Relaxed surfaces of Na2NiC4O3N4H6 (P-1)

Miller indices refer to the conventional cell with roughly a = 7.4 Å, b = 8.9 Å, c = 15.1 Å, alpha = 89.1°, beta = 87.5°, gamma = 84.5°. A slab's termination, or an adsorbate's site, needn't be the most stable one. Unless it was free, the lattice is the bulk crystal's, which may come from another functional.

A (10-2) slab (48 C, 72 H, 48 N, 24 Na, 12 Ni and 36 O atoms), relaxed in r2SCAN:
240
Lattice="8.8002 0 0 1.8923 21.2278 0 0 0 31.679" pbc="T T F"
H 5.504 4.422 6.49
O 4.956 4.116 7.215
H 5.207 3.181 7.381
H 2.828 3.276 7.52
N 5.202 1.45 8.028
N 1.701 11.401 8.04
O 2.628 3.067 8.439
C 4.794 0.474 8.516
H 8.702 0.833 8.573
H 3.194 2.3 8.612
C 1.337 10.542 8.732
N 3.214 20.519 8.698
H 7.325 1.495 8.831
H 1.797 17.198 8.773
C 4.358 20.401 8.889
N 6.754 9.26 9.019
O 8.256 1.521 9.096
H 2.624 18.447 9.122
Na 4.148 4.979 9.238
H 6.01 7.476 9.3
C 7.884 9.282 9.3
Ni 6.127 20.161 9.346
O 2.379 17.566 9.445
O 5.515 6.803 9.809
Ni 0.834 9.159 9.838
H 7.816 16.431 9.762
C 7.847 19.899 9.901
Na 0.89 3.169 10.005
N 1.706 14.493 10.041
C 5.67 18.585 10.154
H 4.88 7.389 10.275
C 2.574 8.931 10.319
H 8.933 15.5 10.301
N 8.93 19.748 10.294
Na 3.647 15.847 10.493
C 1.466 13.515 10.626
O 8.313 16.214 10.556
N 5.475 3.659 10.749
N 3.67 8.73 10.663
Na 5.449 10.488 10.709
N 5.385 17.576 10.66
O 2.304 5.056 10.766
C 9.172 7.773 10.924
Na 2.022 21.137 10.895
H 1.713 5.8 10.981
N 6.948 12.416 10.997
H 5.735 13.724 11.247
N 1.961 1.485 11.278
C 5.212 2.664 11.292
Na 6.916 5.534 11.284
C 8.075 12.301 11.26
Na 9.86 17.845 11.526
C 3.056 1.33 11.637
H 2.549 4.719 11.642
N 8.905 6.86 11.604
O 5.126 14.413 11.595
Ni 9.841 12.088 11.701
O 8.439 3.784 11.948
H 3.747 18.992 11.857
C 2.804 11.858 12.145
O 2.889 19.359 12.103
Ni 4.792 1.109 12.159
H 4.584 13.899 12.208
H 8.031 2.986 12.314
Na 6.655 16.141 12.308
N 3.918 11.665 12.423
C 6.556 0.925 12.622
H 9.131 4.013 12.595
H 3.38 8.52 12.562
O 6.353 9.324 12.581
H 6.239 8.365 12.688
N 2.587 16.253 12.694
N 7.688 0.851 12.889
H 7.261 9.508 12.867
C 9.375 10.846 12.964
C 6.209 20.8 13.05
O 8.147 17.958 13.136
H 7.553 18.724 13.145
H 2.902 19.393 13.08
N 5.712 6.492 13.172
H 8.807 6.772 13.52
O 3.443 8.365 13.522
C 2.233 15.496 13.505
H 4.044 7.609 13.588
N 5.886 19.839 13.622
N 2.061 4.182 13.663
C 5.394 5.5 13.695
N 9.057 10.134 13.832
H 4.318 16.865 13.79
H 0.559 1.009 13.956
C 3.177 4.105 13.992
H 6.885 12.358 13.96
N 7.649 14.751 14.012
O 5.24 17.011 14.049
H 5.359 17.977 14.041
H 8.235 17.737 14.077
Na 4.845 10.247 14.22
H 1.675 2.01 14.255
C 8.76 14.544 14.284
Ni 4.933 3.927 14.511
O 8.783 6.853 14.493
O 1.254 1.213 14.604
H 7.902 7.198 14.684
O 6.46 11.938 14.718
Ni 1.707 14.267 14.751
H 7.136 0.171 14.886
N 2.716 19.206 14.935
C 6.676 3.704 15.034
Na 1.682 8.488 15.04
H 5.915 12.652 15.099
C 3.45 14.017 15.242
C 4.524 2.354 15.351
N 7.776 3.561 15.38
N 4.553 13.868 15.584
H 9.876 20.362 15.607
Na 4.524 20.786 15.642
C 2.42 18.381 15.703
Na 0.86 5.083 15.839
N 6.26 8.8 15.774
Na 6.206 15.697 15.839
O 9.269 21.099 15.773
N 4.26 1.366 15.905
O 3.142 10.294 15.906
Na 7.888 10.608 16.037
C 1.192 13.012 15.976
H 2.535 11.032 16.072
N 7.858 17.525 16.095
N 2.743 6.605 16.299
C 5.996 7.811 16.328
C 8.962 17.376 16.437
Na 8.837 1.677 16.639
C 3.843 6.461 16.645
H 6.496 18.742 16.58
N 9.696 12.188 16.744
H 3.383 9.995 16.793
Ni 1.904 17.127 16.928
H 2.618 2.968 16.995
O 5.951 19.456 16.961
O 9.265 8.952 17.075
O 1.736 3.313 17.186
Ni 5.586 6.239 17.168
H 8.844 8.155 17.424
C 3.651 16.85 17.395
Na 7.567 21.146 17.459
H 7.053 13.416 17.638
H 4.176 13.656 17.602
O 7.172 14.383 17.63
C 7.342 6.061 17.687
H 1.161 9.156 17.723
N 4.763 16.643 17.667
H 5.527 19.036 17.719
N 1.463 0.031 17.847
H 8.094 14.528 17.889
C 5.126 4.665 17.984
N 8.459 5.984 18.016
H 6.475 2.557 18.091
N 6.525 11.555 18.057
O 7.077 1.801 18.157
H 1.713 3.394 18.159
C 10.179 15.897 18.174
N 4.808 3.674 18.507
H 4.858 12.669 18.534
O 4.265 13.436 18.543
C 6.203 10.593 18.629
H 9.51 12 18.599
C 3.037 20.548 18.715
H 3.258 0.658 18.812
N 2.831 9.315 18.79
H 4.281 1.8 18.991
N 9.824 15.141 18.985
O 4.166 0.842 19.098
H 7.139 1.646 19.117
H 1.388 6.152 19.084
C 3.964 9.241 19.057
N 8.493 19.728 19.256
H 2.489 7.179 19.365
Na 5.757 15.252 19.371
Ni 5.727 9.056 19.52
H 7.828 17.495 19.471
C 9.608 19.535 19.534
O 9.523 12.034 19.576
O 2.08 6.381 19.731
H 8.665 12.401 19.822
H 7.971 5.447 20.037
C 7.464 8.836 20.042
Ni 2.57 19.305 19.978
N 1.614 3.306 20.075
O 7.285 16.98 20.084
Na 2.552 13.549 20.153
Na 3.604 4.631 20.395
C 5.308 7.501 20.387
N 8.558 8.681 20.401
H 6.676 17.67 20.432
C 4.337 19.093 20.419
H 8.807 4.366 20.698
N 5.464 18.978 20.682
C 1.348 2.393 20.755
Na 1.589 10.256 20.784
O 8.215 5.109 20.913
N 5.045 6.507 20.93
N 6.849 1.436 21.016
N 7.027 13.818 21.019
Na 6.963 20.905 20.97
O 4.099 15.179 21.123
C 2.145 17.879 21.053
Na 8.765 15.546 21.186
C 7.946 1.234 21.36
H 5.639 2.777 21.404
N 3.482 11.645 21.385
H 3.478 15.893 21.378
C 6.742 12.809 21.525
N 1.906 16.901 21.638
Na 0.83 6.996 21.674
Ni 0.885 1.007 21.841
C 4.565 11.494 21.778
O 5.005 3.362 21.87
H 4.596 14.963 21.917
O 1.232 13.828 22.234
Ni 6.285 11.232 22.333
C 2.636 0.884 22.379
H 4.509 2.69 22.379
Na 6.371 5.187 22.441
O 2.263 8.645 22.583
H 9.788 12.946 22.557
N 3.766 0.905 22.66
H 3.194 8.671 22.848
C 8.054 10.992 22.79
H 1.814 14.196 22.906
C 2.274 20.852 22.947
N 9.198 10.874 22.981
H 7.326 7.866 23.067
H 1.818 9.332 23.106
O 7.891 7.098 23.24
C 5.726 9.692 23.163
N 1.91 19.992 23.639
N 5.318 8.715 23.651
H 7.691 6.89 24.159
H 5.313 6.984 24.298
O 5.563 6.05 24.463
H 5.016 5.743 25.189
